Relaxed structures from a DFT study of a free-standing 0.78 nm diameter [110] nanowire of NbP (I41md); 14 atoms per repeat

They can include metastable forms, forms that only their symmetry keeps from distorting, and reference structures, such as a clean host or a free molecule. Many lattices were held, and may come from another functional.

A wire (7 Nb and 7 P atoms), relaxed in PBEsol:
14
Lattice="4.7377 0 0 0 18.1 0 0 -9.05 15.6751" pbc="T F F"
P 3.537 3.03 5.063
P 1.172 6.074 5.157
Nb 1.172 3.563 5.544
Nb 3.537 5.495 5.561
P 4.686 2.122 7.277
P 0.047 6.912 7.286
P 2.366 4.502 7.45
Nb 2.352 2.277 8.194
Nb 4.737 4.515 8.25
Nb 2.366 6.732 8.199
P 3.761 5.97 10.145
P 1.017 3.092 10.15
Nb 3.385 3.596 10.727
Nb 1.392 5.469 10.722

A wire (7 Nb and 7 P atoms), relaxed in PBEsol:
14
Lattice="4.7377 0 0 0 18.1 0 0 -9.05 15.6751" pbc="T F F"
P 3.552 2.999 5.121
P 1.186 6.051 5.121
Nb 1.187 3.559 5.554
Nb 3.55 5.491 5.554
P 4.694 2.127 7.284
P 0.044 6.924 7.284
P 2.369 4.525 7.451
Nb 2.368 2.296 8.192
Nb 0 4.525 8.246
Nb 2.37 6.754 8.192
P 1.002 3.087 10.141
P 3.736 5.963 10.141
Nb 3.371 3.587 10.722
Nb 1.367 5.463 10.722

A wire (7 Nb and 7 P atoms), relaxed in r2SCAN:
14
Lattice="4.7377 0 0 0 18.1 0 0 -9.05 15.6751" pbc="T F F"
P 3.534 3.057 4.942
P 1.203 5.995 4.945
Nb 1.191 3.53 5.517
Nb 3.546 5.519 5.517
P 0.015 2.074 7.293
P 4.723 6.975 7.293
P 2.369 4.525 7.418
Nb 2.382 2.294 8.198
Nb 2.357 6.756 8.198
Nb 0 4.525 8.261
P 1.098 3.081 10.189
P 3.64 5.969 10.189
Nb 3.493 3.629 10.883
Nb 1.245 5.421 10.883

A wire (7 Nb and 7 P atoms, net moment 1.8 μB), relaxed in r2SCAN:
14
Lattice="4.7377 0 0 0 18.1 0 0 -9.05 15.6751" pbc="T F F"
P 3.535 3.066 4.92
P 1.2 5.993 4.937
Nb 1.185 3.53 5.5
Nb 3.549 5.519 5.5
P 0.098 2.058 7.336
P 4.644 6.991 7.333
P 2.37 4.521 7.408
Nb 2.47 2.309 8.242
Nb 2.271 6.737 8.235
Nb 0.001 4.525 8.258
P 1.091 3.06 10.222
P 3.646 5.991 10.218
Nb 3.486 3.592 10.809
Nb 1.25 5.46 10.808
